Relaxed structures from a DFT study of N on Al's site in AlN (P63mc)

They can include metastable forms and reference structures, such as a clean host or a free molecule. Learned potentials proposed many of the starting structures, and made any amorphous part.

A periodic cell (Al79N81, charge -1, net moment 1 μB), relaxed in HSE06:
160
Lattice="-12.4285 0 0 6.2142 -5.3817 9.9579 -1.5536 13.4542 0" pbc="T T T"
Al -9.377 1.667 0.015
Al -12.504 1.765 0.037
Al -10.893 4.457 0.007
Al -12.42 7.195 0.001
Al -9.319 7.154 0.004
Al -4.638 9.894 0.001
Al -1.463 9.969 0.009
Al -6.196 12.563 0.006
Al -3.109 12.636 0.036
N -7.752 -0.904 1.911
N -4.649 -0.894 1.906
N -1.556 -0.893 1.918
N -9.356 1.762 1.896
N -6.23 1.787 1.897
N -3.114 1.798 1.899
N -0.009 1.799 1.919
N -10.884 4.479 1.905
N -7.781 4.462 1.884
N -4.666 4.483 1.876
N -1.559 4.49 1.887
N -9.321 7.161 1.901
N -6.213 7.17 1.885
N -3.098 7.195 1.874
N 0.003 7.189 1.899
N -10.859 9.857 1.907
N -7.761 9.864 1.899
N -4.653 9.876 1.898
N -1.537 9.91 1.889
N -10.854 -0.906 2.517
Al -7.785 0.877 2.494
Al -4.669 0.899 2.488
Al -1.56 0.899 2.514
Al -9.333 3.567 2.481
Al -6.218 3.582 2.473
Al -3.111 3.593 2.48
Al -0.012 3.591 2.5
Al -10.879 6.278 2.486
Al -7.767 6.262 2.464
Al -4.648 6.28 2.453
Al -1.551 6.288 2.474
Al -9.318 8.963 2.48
Al -6.208 8.97 2.47
Al -3.091 8.988 2.473
Al 0.012 8.993 2.491
Al -10.85 11.648 2.533
Al -7.761 11.662 2.488
Al -4.658 11.664 2.504
Al -10.895 0.892 2.573
Al -1.554 11.679 2.57
N -4.642 6.267 4.342
N -6.197 -1.793 4.39
N -3.121 -1.796 4.403
N -7.773 0.9 4.401
N -4.664 0.899 4.393
N -1.56 0.897 4.412
N -9.312 3.6 4.388
N -6.213 3.587 4.375
N -3.104 3.587 4.378
N -0.012 3.604 4.399
N -7.76 6.271 4.365
N -1.55 6.28 4.373
N 1.552 6.276 4.385
N -9.314 8.951 4.379
N -6.21 8.968 4.37
N -3.112 8.961 4.374
N -0.006 8.971 4.393
N -9.23 -1.845 4.461
N -0.085 -1.836 4.472
N 1.547 0.996 4.476
Al 1.564 -0.902 4.74
Al -6.189 7.161 4.916
Al -7.746 -0.901 5.002
Al -4.663 -0.897 4.987
Al -1.578 -0.9 5.02
Al -9.315 1.815 5.012
Al -6.217 1.798 4.979
Al -3.113 1.799 4.987
Al -0.016 1.816 5.017
Al -7.759 4.488 4.967
Al -4.656 4.484 4.964
Al -1.561 4.496 4.983
Al 1.553 4.485 4.979
Al -9.316 7.169 4.953
Al -3.105 7.171 4.964
Al -0.002 7.176 4.976
Al -1.569 9.85 5.007
Al 1.564 9.848 4.993
Al -7.772 9.864 4.954
Al -4.659 9.86 4.97
N 1.547 -0.891 6.816
N -4.652 4.471 6.846
N -6.169 7.15 6.788
N -3.091 7.175 6.847
N -6.224 -3.598 6.856
N -3.128 -3.612 6.884
N -0.015 -3.608 6.901
N 3.093 -3.601 6.887
N -7.753 -0.888 6.902
N -4.668 -0.904 6.89
N -1.585 -0.903 6.915
N -6.209 1.803 6.882
N -3.113 1.791 6.885
N -0.021 1.805 6.911
N 3.126 1.821 6.911
N -7.752 4.512 6.882
N -1.554 4.488 6.884
N 1.562 4.49 6.883
N -9.311 7.181 6.853
N 0.008 7.17 6.878
Al 0.011 -1.79 7.426
Al 3.084 -1.781 7.418
Al 1.555 0.887 7.425
Al -7.717 6.328 7.374
Al -6.237 8.904 7.373
Al -6.218 -1.811 7.473
Al -3.128 -1.823 7.481
Al -7.757 0.905 7.477
Al -4.663 0.893 7.473
Al -1.567 0.892 7.484
Al -6.193 3.604 7.466
Al -3.11 3.591 7.481
Al 0.002 3.598 7.479
Al 3.126 3.618 7.477
Al -4.634 6.264 7.508
Al -1.556 6.282 7.48
Al 1.568 6.289 7.465
Al -3.119 8.944 7.475
Al -0.01 8.962 7.476
Al 3.09 8.975 7.459
N -4.836 -4.696 9.28
N -0.008 -1.802 9.349
N 3.092 -1.775 9.343
N 1.568 0.919 9.349
N -4.502 6.186 9.308
N -7.664 6.534 9.279
N -1.581 -4.511 9.372
N 1.532 -4.482 9.375
N 4.594 -4.446 9.353
N -3.158 -1.889 9.382
N -6.225 -1.829 9.376
N -4.665 0.875 9.375
N -1.559 0.862 9.381
N 4.674 0.909 9.373
N -3.078 3.542 9.376
N -6.195 3.61 9.366
N 0.025 3.596 9.377
N 3.17 3.675 9.376
N -1.502 6.279 9.375
N 1.596 6.304 9.37
Al -0.03 -3.597 9.948
Al 3.064 -3.557 9.948
Al -1.577 -0.947 9.94
Al 1.543 -0.884 9.928
Al 4.649 -0.895 9.941
Al 0.002 1.789 9.939
Al 3.127 1.835 9.933
Al -4.622 4.52 9.954
Al -1.549 4.486 9.952
Al -3.121 7.127 9.957
N -7.029 7.646 9.954

A periodic cell (Al79N81, charge +2), relaxed in HSE06:
160
Lattice="-12.4285 0 0 6.2142 -5.3817 9.9579 -1.5536 13.4542 0" pbc="T T T"
Al -6.227 1.794 0.004
Al -3.095 1.795 0.005
Al -4.662 4.481 -0.001
Al -10.873 9.857 0.005
Al -1.558 9.854 0.003
Al -9.336 12.538 0.002
Al -3.093 12.54 0.003
Al -6.214 12.554 0.008
Al -12.429 12.504 0.055
N -7.781 -0.91 1.905
N -4.659 -0.895 1.907
N -1.541 -0.907 1.905
N -6.271 1.784 1.912
N -3.05 1.787 1.913
N -10.874 4.548 1.896
N -7.772 4.467 1.886
N -4.662 4.462 1.897
N -1.549 4.471 1.888
N -9.303 7.172 1.892
N -6.207 7.165 1.893
N -3.121 7.153 1.891
N -0.011 7.176 1.896
N -10.853 9.821 1.904
N -1.583 9.821 1.9
N -7.757 9.864 1.898
N -4.664 9.86 1.895
N -12.43 12.396 1.873
N -9.68 1.782 2.022
N 0.357 1.785 2.023
Al -7.778 0.825 2.525
Al -1.543 0.827 2.526
Al -4.66 0.89 2.485
Al -6.217 3.582 2.496
Al -3.104 3.586 2.497
Al -9.342 3.735 2.52
Al 0.02 3.737 2.521
Al -10.873 6.345 2.493
Al -7.758 6.289 2.485
Al -4.663 6.264 2.492
Al -1.563 6.296 2.488
Al -3.122 8.95 2.488
Al -9.304 8.964 2.487
Al -6.211 8.965 2.489
Al -0.007 8.977 2.48
Al -10.908 11.63 2.454
Al -4.661 11.648 2.488
Al -1.524 11.63 2.453
Al -7.765 11.65 2.489
N -10.876 1.514 2.657
N 1.553 1.258 3.935
N -9.297 -1.81 4.383
N -6.213 -1.792 4.393
N -3.108 -1.793 4.393
N -0.026 -1.811 4.383
N -7.775 0.893 4.386
N -4.66 0.898 4.382
N -1.546 0.894 4.387
N -9.315 3.642 4.382
N -6.218 3.586 4.386
N -3.103 3.589 4.388
N -0.008 3.646 4.384
N -7.765 6.285 4.381
N -4.66 6.27 4.387
N -1.56 6.294 4.387
N 1.555 6.305 4.391
N -9.306 8.967 4.392
N -6.213 8.969 4.393
N -3.123 8.961 4.392
N -0.002 8.98 4.395
Al -9.234 1.876 4.946
Al -0.088 1.879 4.946
Al 1.553 -1.126 4.966
Al -7.758 -0.913 4.99
Al -4.66 -0.9 4.981
Al -1.564 -0.912 4.99
Al -6.199 1.8 4.979
Al -3.122 1.801 4.979
Al -7.74 4.515 4.992
Al -4.662 4.485 4.983
Al -1.581 4.522 4.994
Al 1.554 4.534 5.005
Al -9.31 7.184 4.991
Al -6.209 7.174 4.974
Al -3.119 7.176 4.989
Al -0.006 7.188 4.988
Al -1.576 9.83 4.983
Al 1.572 9.831 4.983
Al -7.761 9.865 4.983
Al -4.665 9.864 4.983
N 1.553 -0.883 6.812
N 0.022 1.79 6.811
N 3.085 1.786 6.811
N -6.21 -3.588 6.891
N -3.11 -3.589 6.891
N -0.007 -3.592 6.893
N 3.112 -3.592 6.892
N -7.763 -0.9 6.884
N -4.66 -0.895 6.888
N -1.558 -0.899 6.884
N -6.22 1.792 6.869
N -3.1 1.793 6.869
N -7.77 4.477 6.874
N -4.66 4.476 6.873
N -1.552 4.486 6.88
N 1.554 4.493 6.881
N -9.319 7.182 6.892
N -6.215 7.157 6.865
N -3.108 7.179 6.892
N -0.001 7.179 6.888
Al -6.214 8.939 7.442
Al -6.207 -1.798 7.472
Al -3.115 -1.799 7.472
Al -0.011 -1.799 7.464
Al 3.117 -1.798 7.464
Al -7.769 0.896 7.456
Al -4.66 0.903 7.465
Al -1.552 0.897 7.455
Al 1.553 0.898 7.456
Al -6.213 3.589 7.472
Al -3.109 3.59 7.471
Al 0.003 3.596 7.464
Al 3.104 3.593 7.464
Al -7.766 6.273 7.477
Al -4.663 6.268 7.473
Al -1.555 6.283 7.48
Al 1.555 6.29 7.481
Al -3.12 8.966 7.487
Al -0.001 8.967 7.482
Al 3.119 8.969 7.487
N -4.662 -4.539 9.339
N 1.551 0.886 9.342
N -1.594 -4.472 9.427
N 1.554 -4.478 9.391
N 4.7 -4.471 9.427
N -6.203 -1.809 9.398
N -3.12 -1.81 9.398
N 0.003 -1.797 9.359
N 3.103 -1.795 9.36
N -4.66 0.906 9.361
N -1.547 0.893 9.352
N 4.655 0.893 9.353
N -6.216 3.584 9.366
N -3.101 3.584 9.363
N 0.001 3.578 9.355
N 3.101 3.57 9.353
N -7.779 6.26 9.359
N -4.652 6.261 9.358
N -1.554 6.284 9.377
N 1.555 6.282 9.378
Al -6.135 -3.609 9.906
Al -3.188 -3.61 9.906
Al -4.661 -0.869 9.949
Al -1.55 -0.899 9.938
Al 4.657 -0.898 9.94
Al -3.1 1.8 9.949
Al -6.219 1.8 9.952
Al 0.003 1.791 9.954
Al 3.102 1.787 9.954
Al -1.552 4.482 9.954
Al 1.555 4.479 9.953

A periodic cell (Al79N81, charge +3, net moment 1 μB), relaxed in HSE06:
160
Lattice="-12.4285 0 0 6.2142 -5.3817 9.9579 -1.5536 13.4542 0" pbc="T T T"
Al -12.467 1.739 0.022
Al -9.282 1.742 0.022
Al -6.199 1.808 0.001
Al -3.123 1.802 0.001
Al -10.872 4.462 0.002
Al -12.426 7.15 0
Al -10.936 9.859 0.027
Al -7.78 9.875 0.003
Al -4.651 9.872 0.002
Al -1.49 9.858 0.025
N -12.428 12.557 0.011
Al -9.337 12.616 0.022
Al -3.092 12.614 0.023
N -12.428 12.556 1.556
N -7.766 -0.889 1.893
N -4.66 -0.899 1.895
N -1.554 -0.89 1.893
N -9.313 1.786 1.895
N -6.212 1.797 1.904
N -3.108 1.794 1.902
N -0.007 1.784 1.894
N -10.873 4.476 1.907
N -7.77 4.48 1.896
N -4.659 4.486 1.9
N -1.55 4.478 1.902
N -9.327 7.179 1.896
N -6.215 7.177 1.902
N -3.098 7.18 1.897
N 0.001 7.168 1.904
N -10.883 9.861 1.897
N -7.773 9.868 1.9
N -4.655 9.867 1.9
N -1.545 9.861 1.897
Al -10.874 0.924 2.425
Al -10.847 11.645 2.424
Al -1.58 11.645 2.425
Al -7.753 0.903 2.503
Al -4.66 0.897 2.491
Al -1.568 0.902 2.504
Al -9.316 3.59 2.491
Al -6.211 3.593 2.491
Al -3.111 3.588 2.492
Al -0.001 3.588 2.489
Al -10.872 6.274 2.492
Al -7.773 6.276 2.476
Al -4.655 6.279 2.477
Al -1.553 6.273 2.492
Al -9.316 8.964 2.494
Al -6.215 8.974 2.48
Al -3.111 8.965 2.494
Al 0.001 8.952 2.504
Al -7.761 11.657 2.49
Al -4.667 11.657 2.49
N -9.345 -1.779 4.32
N 0.024 -1.778 4.32
N 1.555 0.87 4.322
N -6.218 -1.798 4.392
N -3.103 -1.798 4.392
N -7.765 0.896 4.393
N -4.66 0.895 4.394
N -1.557 0.897 4.393
N -9.319 3.583 4.397
N -6.215 3.593 4.404
N -3.112 3.591 4.401
N 0.002 3.582 4.391
N -7.776 6.277 4.382
N -4.654 6.281 4.383
N -1.556 6.279 4.402
N 1.556 6.279 4.402
N -9.322 8.972 4.398
N -6.215 8.976 4.382
N -3.106 8.973 4.399
N 0 8.966 4.391
Al -6.215 7.176 4.92
Al -7.774 -0.901 4.962
Al -4.661 -0.899 4.978
Al -1.548 -0.899 4.964
Al 1.554 -0.897 4.974
Al -9.323 1.784 4.963
Al -6.211 1.793 4.977
Al -3.111 1.794 4.983
Al 0.003 1.782 4.962
Al -7.768 4.49 4.981
Al -4.661 4.494 4.982
Al -1.554 4.48 4.979
Al 1.554 4.482 4.978
Al -9.318 7.176 4.983
Al -3.11 7.176 4.983
Al 0 7.174 4.986
Al -7.764 9.863 4.98
Al -4.665 9.863 4.98
Al -1.548 9.876 4.96
Al 1.548 9.874 4.96
N -6.214 7.174 6.813
N -6.194 -3.612 6.907
N -3.125 -3.611 6.907
N 0 -3.579 6.863
N 3.109 -3.582 6.862
N -7.766 -0.912 6.87
N -4.66 -0.905 6.883
N -1.555 -0.908 6.872
N 1.556 -0.894 6.867
N -6.213 1.793 6.883
N -3.111 1.802 6.89
N 0.006 1.789 6.868
N 3.109 1.797 6.874
N -7.759 4.51 6.91
N -4.669 4.513 6.911
N -1.554 4.485 6.886
N 1.557 4.485 6.886
N -9.297 7.168 6.911
N -3.13 7.17 6.912
N 0.001 7.173 6.895
Al -7.715 6.31 7.434
Al -4.712 6.311 7.434
Al -6.214 8.907 7.432
Al -6.208 -1.808 7.462
Al -3.111 -1.807 7.461
Al 0.003 -1.79 7.467
Al 3.106 -1.794 7.467
Al -7.767 0.885 7.454
Al -4.659 0.889 7.464
Al -1.554 0.893 7.456
Al 1.557 0.898 7.467
Al -6.213 3.58 7.464
Al -3.112 3.599 7.466
Al 0.001 3.584 7.46
Al 3.114 3.595 7.461
Al -1.561 6.277 7.467
Al 1.562 6.277 7.467
Al -3.097 8.977 7.458
Al 0 8.977 7.457
Al 3.099 8.975 7.458
N -1.538 -4.476 9.361
N 1.552 -4.484 9.362
N 4.646 -4.479 9.359
N -6.19 -1.859 9.373
N -3.13 -1.858 9.371
N 0.001 -1.784 9.366
N 3.106 -1.793 9.366
N -4.66 0.879 9.373
N -1.568 0.9 9.366
N 1.561 0.918 9.37
N 4.667 0.88 9.365
N -6.213 3.569 9.367
N -3.148 3.642 9.374
N -0.003 3.602 9.371
N 3.149 3.64 9.371
N -1.604 6.29 9.375
N 1.603 6.288 9.375
N -4.66 -4.823 9.464
N -7.477 6.445 9.464
N -4.95 6.446 9.464
Al -1.563 -0.908 9.951
Al 1.556 -0.886 9.956
Al 4.667 -0.92 9.954
Al -3.12 1.806 9.951
Al -0.005 1.797 9.954
Al 3.124 1.805 9.951
Al -0.001 7.181 9.951

A periodic cell (Al79N81, charge +2), relaxed in HSE06:
160
Lattice="-12.4285 0 0 6.2142 -5.3817 9.9579 -1.5536 13.4542 0" pbc="T T T"
Al -12.468 1.745 0.026
Al -9.279 1.747 0.026
Al -6.197 1.811 0.006
Al -3.123 1.806 0.005
Al -10.872 4.466 0.009
Al -4.657 4.5 0.004
Al -1.547 4.467 0.003
Al -12.425 7.148 0.005
Al -6.217 7.18 0.002
Al -3.089 7.186 -0.001
Al -10.934 9.856 0.029
Al -7.777 9.874 0.007
Al -4.65 9.871 0.005
Al -1.491 9.854 0.028
N -12.427 12.559 0.013
Al -9.333 12.618 0.025
Al -3.093 12.615 0.025
N -12.427 12.558 1.558
N -7.765 -0.886 1.895
N -4.659 -0.896 1.895
N -1.553 -0.887 1.895
N -9.312 1.788 1.896
N -6.211 1.799 1.904
N -3.107 1.796 1.903
N -0.006 1.787 1.895
N -10.872 4.478 1.906
N -7.77 4.481 1.897
N -4.659 4.488 1.902
N -1.55 4.48 1.902
N -9.326 7.18 1.898
N -6.214 7.178 1.905
N -3.098 7.181 1.898
N 0.002 7.17 1.905
N -10.882 9.863 1.9
N -7.772 9.87 1.902
N -4.654 9.869 1.901
N -1.544 9.863 1.899
Al -10.873 0.93 2.429
Al -10.845 11.646 2.427
Al -1.58 11.646 2.427
Al -7.752 0.907 2.508
Al -4.659 0.9 2.496
Al -1.567 0.906 2.508
Al -9.316 3.595 2.497
Al -6.211 3.596 2.497
Al -3.109 3.592 2.498
Al 0 3.594 2.496
Al -10.872 6.275 2.497
Al -7.772 6.278 2.48
Al -4.654 6.281 2.482
Al -1.553 6.275 2.497
Al -9.313 8.964 2.496
Al -6.213 8.974 2.483
Al -3.112 8.964 2.497
Al 0.001 8.95 2.507
Al -7.758 11.658 2.493
Al -4.667 11.657 2.493
N -9.344 -1.778 4.322
N 0.025 -1.776 4.322
N 1.556 0.872 4.323
N -6.217 -1.796 4.393
N -3.102 -1.796 4.393
N -7.764 0.898 4.393
N -4.659 0.896 4.394
N -1.556 0.899 4.394
N -9.318 3.584 4.397
N -6.213 3.594 4.405
N -3.11 3.591 4.402
N 0.003 3.583 4.391
N -7.774 6.277 4.385
N -4.653 6.281 4.386
N -1.554 6.28 4.403
N 1.557 6.28 4.403
N -9.321 8.973 4.4
N -6.213 8.977 4.384
N -3.105 8.974 4.401
N 0.001 8.966 4.393
Al -6.214 7.176 4.922
Al -7.772 -0.897 4.967
Al -4.66 -0.895 4.983
Al -1.548 -0.895 4.968
Al 1.555 -0.893 4.978
Al -9.321 1.788 4.97
Al -6.209 1.796 4.984
Al -3.111 1.798 4.989
Al 0.003 1.788 4.968
Al -7.767 4.49 4.986
Al -4.659 4.494 4.986
Al -1.552 4.482 4.986
Al 1.554 4.483 4.984
Al -9.318 7.174 4.986
Al -3.107 7.175 4.986
Al 0.001 7.171 4.99
Al -7.762 9.865 4.983
Al -4.664 9.865 4.983
Al -1.546 9.876 4.963
Al 1.549 9.875 4.962
N -6.213 7.176 6.816
N -6.194 -3.609 6.908
N -3.125 -3.609 6.908
N 0.001 -3.577 6.865
N 3.109 -3.579 6.864
N -7.766 -0.91 6.871
N -4.659 -0.903 6.883
N -1.554 -0.906 6.873
N 1.557 -0.892 6.868
N -6.213 1.794 6.883
N -3.11 1.803 6.891
N 0.007 1.79 6.869
N 3.109 1.798 6.874
N -7.758 4.512 6.912
N -4.668 4.514 6.914
N -1.553 4.486 6.887
N 1.557 4.486 6.886
N -9.296 7.17 6.913
N -3.129 7.172 6.914
N 0.002 7.175 6.896
Al -7.715 6.309 7.436
Al -4.711 6.311 7.436
Al -6.213 8.909 7.434
Al -6.207 -1.804 7.466
Al -3.112 -1.803 7.465
Al 0.003 -1.787 7.471
Al 3.107 -1.79 7.471
Al -7.767 0.889 7.461
Al -4.659 0.893 7.47
Al -1.553 0.897 7.462
Al 1.557 0.903 7.473
Al -6.213 3.58 7.468
Al -3.11 3.6 7.471
Al 0.002 3.586 7.467
Al 3.112 3.596 7.466
Al -1.559 6.276 7.471
Al 1.562 6.276 7.47
Al -3.096 8.978 7.461
Al 0.001 8.977 7.46
Al 3.099 8.977 7.461
N -1.536 -4.474 9.362
N 1.554 -4.482 9.363
N 4.646 -4.477 9.361
N -6.189 -1.856 9.373
N -3.128 -1.855 9.371
N 0.002 -1.783 9.367
N 3.106 -1.791 9.367
N -4.659 0.88 9.372
N -1.566 0.9 9.367
N 1.562 0.917 9.371
N 4.668 0.881 9.364
N -6.212 3.569 9.369
N -3.147 3.641 9.377
N -0.001 3.602 9.373
N 3.15 3.639 9.372
N -1.602 6.291 9.376
N 1.604 6.289 9.376
N -4.659 -4.82 9.465
N -7.477 6.446 9.466
N -4.948 6.447 9.466
Al -1.562 -0.905 9.957
Al -3.12 1.805 9.956
Al 0.001 7.182 9.955

A periodic cell (Al79N81, charge +1, net moment 1 μB), relaxed in HSE06:
160
Lattice="-12.4285 0 0 6.2142 -5.3817 9.9579 -1.5536 13.4542 0" pbc="T T T"
Al -12.443 1.708 0.034
Al -9.22 1.811 0.035
Al -6.171 1.825 0.007
Al -3.098 1.789 0
Al -10.867 4.473 0.004
Al -4.651 4.487 0.004
Al -1.535 4.454 0.001
Al -3.112 7.149 0.001
Al -10.96 9.891 0.036
Al -7.785 9.877 0.007
Al -9.27 12.64 0.041
Al -6.231 12.564 0
N -12.056 12.775 0.156
N -10.726 -0.81 1.576
N -7.722 -0.87 1.914
N -4.652 -0.889 1.905
N -1.557 -0.883 1.878
N -9.273 1.82 1.907
N -6.19 1.811 1.906
N -3.096 1.8 1.902
N 0.015 1.782 1.903
N -10.866 4.482 1.899
N -7.757 4.495 1.894
N -4.651 4.49 1.903
N -1.544 4.477 1.901
N -9.326 7.188 1.893
N -6.213 7.179 1.899
N -3.104 7.169 1.904
N -0.001 7.175 1.898
N -10.88 9.884 1.906
N -7.766 9.875 1.905
N -4.659 9.866 1.895
N -1.547 9.855 1.88
Al -1.558 11.657 2.335
Al -7.726 0.921 2.52
Al -4.644 0.903 2.5
Al -1.556 0.895 2.492
Al -10.835 0.964 2.455
Al -9.304 3.616 2.499
Al -6.201 3.605 2.501
Al -3.104 3.592 2.499
Al 0.006 3.593 2.491
Al -10.876 6.281 2.486
Al -7.77 6.289 2.482
Al -4.66 6.282 2.494
Al -1.554 6.275 2.492
Al -9.314 8.972 2.492
Al -6.21 8.971 2.488
Al -3.108 8.966 2.482
Al -0.007 8.964 2.487
Al -10.799 11.661 2.458
Al -7.736 11.658 2.51
Al -4.653 11.657 2.482
N -9.32 -1.774 4.341
N 0.045 -1.767 4.273
N 1.569 0.883 4.337
N -6.203 -1.802 4.409
N -3.095 -1.8 4.391
N -7.751 0.901 4.403
N -4.652 0.898 4.399
N -1.551 0.903 4.386
N -9.323 3.586 4.388
N -6.207 3.597 4.402
N -3.114 3.596 4.405
N 0 3.585 4.387
N -7.781 6.277 4.376
N -4.666 6.286 4.399
N -1.562 6.281 4.397
N 1.546 6.278 4.383
N -9.315 8.979 4.392
N -6.211 8.966 4.394
N -3.103 8.976 4.392
N 0.007 8.972 4.379
Al -1.53 -0.898 4.94
Al -1.541 9.887 4.935
Al -7.754 -0.895 4.982
Al -4.646 -0.896 4.987
Al 1.564 -0.893 4.966
Al -9.311 1.794 4.976
Al -6.2 1.803 4.993
Al -3.104 1.801 4.988
Al 0.007 1.791 4.965
Al -7.772 4.487 4.984
Al -4.663 4.502 5
Al -1.554 4.486 4.985
Al 1.552 4.486 4.98
Al -9.331 7.174 4.977
Al -6.235 7.167 4.965
Al -3.113 7.18 4.986
Al -0.004 7.177 4.977
Al -7.756 9.855 4.997
Al -4.661 9.861 4.983
Al 1.556 9.872 4.964
N 0.006 -3.569 6.846
N -6.182 -3.623 6.927
N -3.121 -3.611 6.91
N 3.115 -3.581 6.864
N -7.753 -0.915 6.882
N -4.653 -0.902 6.888
N -1.544 -0.904 6.854
N 1.561 -0.899 6.858
N -6.21 1.796 6.889
N -3.111 1.809 6.892
N 0.005 1.788 6.865
N 3.105 1.777 6.869
N -7.782 4.466 6.867
N -4.677 4.529 6.932
N -1.564 4.488 6.886
N 1.543 4.479 6.877
N -9.348 7.175 6.862
N -6.261 7.151 6.864
N -3.14 7.18 6.911
N -0.021 7.181 6.876
Al -6.197 -1.816 7.476
Al -3.1 -1.799 7.457
Al 0.009 -1.786 7.462
Al 3.113 -1.797 7.469
Al -7.765 0.888 7.466
Al -4.66 0.897 7.473
Al -1.554 0.899 7.455
Al 1.554 0.893 7.468
Al -6.236 3.592 7.473
Al -3.121 3.609 7.48
Al -0.008 3.585 7.466
Al 3.096 3.577 7.468
Al -7.816 6.254 7.513
Al -4.726 6.332 7.466
Al -1.568 6.281 7.466
Al 1.537 6.275 7.467
Al -6.2 8.889 7.465
Al -3.086 8.985 7.46
Al 0.003 8.977 7.451
Al 3.101 8.952 7.464
N 4.5 6.185 9.332
N -1.501 -4.451 9.365
N 1.562 -4.478 9.359
N 4.66 -4.504 9.363
N -6.175 -1.875 9.382
N -3.105 -1.817 9.363
N 0.007 -1.778 9.361
N 3.115 -1.801 9.367
N -4.666 0.888 9.373
N -1.573 0.91 9.36
N 1.543 0.886 9.365
N 4.667 0.868 9.367
N 3.072 3.536 9.364
N -6.235 3.589 9.371
N -0.03 3.586 9.367
N -3.166 3.655 9.384
N -1.599 6.289 9.371
N 1.492 6.27 9.363
N -4.522 -4.761 9.521
N -4.836 6.54 9.523
Al 1.541 4.475 9.945
Al 4.614 4.481 9.925
Al 3.083 7.138 9.923
Al -1.548 -0.883 9.954
Al -6.223 1.787 9.957
Al -3.127 1.818 9.952
Al -0.006 1.794 9.955

A periodic cell (Al79N81), relaxed in HSE06:
160
Lattice="-12.4285 0 0 6.2142 -5.3817 9.9579 -1.5536 13.4542 0" pbc="T T T"
Al -9.321 1.722 0.043
Al -3.164 1.829 0.001
Al -10.892 4.466 0.012
Al -12.417 7.187 0.001
Al -9.318 7.158 0.006
Al -4.646 9.887 0.006
Al -1.484 9.887 0.038
Al -6.205 12.562 0.008
Al -12.543 1.801 0.062
Al -3.159 12.653 0.063
N -7.753 -0.902 1.907
N -4.649 -0.896 1.909
N -1.557 -0.893 1.924
N -9.352 1.771 1.904
N -6.229 1.786 1.901
N -3.115 1.796 1.903
N -0.009 1.8 1.923
N -10.883 4.481 1.908
N -7.781 4.464 1.892
N -4.664 4.48 1.883
N -1.555 4.488 1.892
N -9.32 7.164 1.905
N -6.212 7.17 1.896
N -3.094 7.194 1.879
N 0.005 7.188 1.898
N -10.862 9.858 1.905
N -7.762 9.864 1.9
N -4.653 9.874 1.901
N -1.543 9.902 1.896
N -10.869 -0.897 2.191
Al -10.892 0.87 2.548
Al -7.778 0.874 2.499
Al -4.669 0.896 2.495
Al -1.564 0.901 2.524
Al -9.333 3.576 2.493
Al -6.217 3.581 2.479
Al -3.109 3.592 2.486
Al -0.007 3.596 2.509
Al -10.876 6.28 2.49
Al -7.769 6.264 2.471
Al -4.644 6.277 2.454
Al -1.547 6.286 2.48
Al -9.319 8.967 2.48
Al -6.211 8.971 2.473
Al -3.097 8.983 2.483
Al 0.018 8.986 2.493
Al -10.879 11.664 2.483
Al -7.766 11.66 2.487
Al -4.662 11.66 2.51
Al -1.534 11.687 2.545
N -4.63 6.263 4.339
N -9.287 -1.812 4.423
N -6.206 -1.795 4.394
N -3.113 -1.796 4.407
N -0.039 -1.811 4.447
N -7.773 0.899 4.401
N -4.663 0.896 4.396
N -1.557 0.895 4.414
N -9.317 3.591 4.395
N -6.212 3.585 4.379
N -3.098 3.583 4.381
N -0.003 3.595 4.403
N -7.762 6.27 4.374
N -1.542 6.277 4.376
N 1.556 6.277 4.391
N -9.318 8.962 4.386
N -6.208 8.97 4.376
N -3.105 8.968 4.379
N -0.005 8.971 4.392
N 1.549 0.942 4.45
Al 1.558 -0.899 4.911
Al -6.178 7.155 4.894
Al -7.763 -0.902 4.986
Al -4.664 -0.898 4.987
Al -1.565 -0.9 5.012
Al -9.319 1.802 5.004
Al -6.215 1.795 4.981
Al -3.111 1.797 4.99
Al -0.008 1.805 5.011
Al -7.759 4.481 4.966
Al -4.65 4.481 4.963
Al -1.556 4.491 4.986
Al 1.555 4.486 4.985
Al -9.316 7.175 4.956
Al -3.096 7.17 4.963
Al 0.002 7.176 4.98
Al -7.77 9.864 4.957
Al -4.654 9.861 4.97
Al -1.559 9.859 4.998
Al 1.556 9.865 4.977
N -4.647 4.464 6.844
N -6.147 7.139 6.762
N -3.081 7.176 6.845
N -6.212 -3.607 6.872
N -3.122 -3.613 6.89
N -0.01 -3.599 6.895
N 3.097 -3.59 6.878
N -7.758 -0.897 6.893
N -4.666 -0.907 6.89
N -1.576 -0.908 6.91
N 1.548 -0.891 6.861
N -6.21 1.798 6.883
N -3.108 1.787 6.886
N -0.011 1.799 6.906
N 3.121 1.814 6.906
N -7.749 4.508 6.888
N -1.549 4.485 6.885
N 1.564 4.49 6.888
N -9.297 7.18 6.871
N 0.016 7.173 6.881
Al -7.692 6.323 7.326
Al -6.218 8.885 7.328
Al 3.096 -1.786 7.446
Al -6.215 -1.809 7.467
Al -3.124 -1.819 7.475
Al 0.001 -1.796 7.455
Al -7.758 0.9 7.472
Al -4.66 0.893 7.472
Al -1.562 0.891 7.483
Al 1.555 0.898 7.455
Al -6.188 3.598 7.462
Al -3.105 3.587 7.481
Al 0.003 3.595 7.479
Al 3.125 3.612 7.472
Al -4.618 6.255 7.495
Al -1.549 6.28 7.479
Al 1.572 6.286 7.466
Al -3.11 8.943 7.469
Al -0.007 8.965 7.471
Al 3.087 8.979 7.457
N -4.87 -4.775 9.266
N -4.507 6.19 9.297
N -7.61 6.61 9.264
N -1.585 -4.507 9.37
N 1.529 -4.482 9.373
N 4.581 -4.438 9.358
N -3.154 -1.876 9.381
N -6.222 -1.826 9.374
N -0.01 -1.803 9.364
N 3.093 -1.773 9.357
N -4.663 0.877 9.374
N -1.557 0.866 9.381
N 1.565 0.918 9.364
N 4.673 0.907 9.37
N -3.082 3.545 9.376
N -6.201 3.611 9.364
N 0.023 3.594 9.378
N 3.161 3.664 9.375
N -1.505 6.28 9.375
N 1.597 6.3 9.372
Al 1.541 -0.884 9.942
Al 3.125 1.823 9.942
N -7.131 7.707 9.864
Al -0.026 -3.598 9.957
Al -1.572 -0.933 9.951
Al 4.649 -0.889 9.951
Al -0.002 1.792 9.95
Al -4.625 4.522 9.952
Al -1.552 4.486 9.953
Al -3.125 7.127 9.954
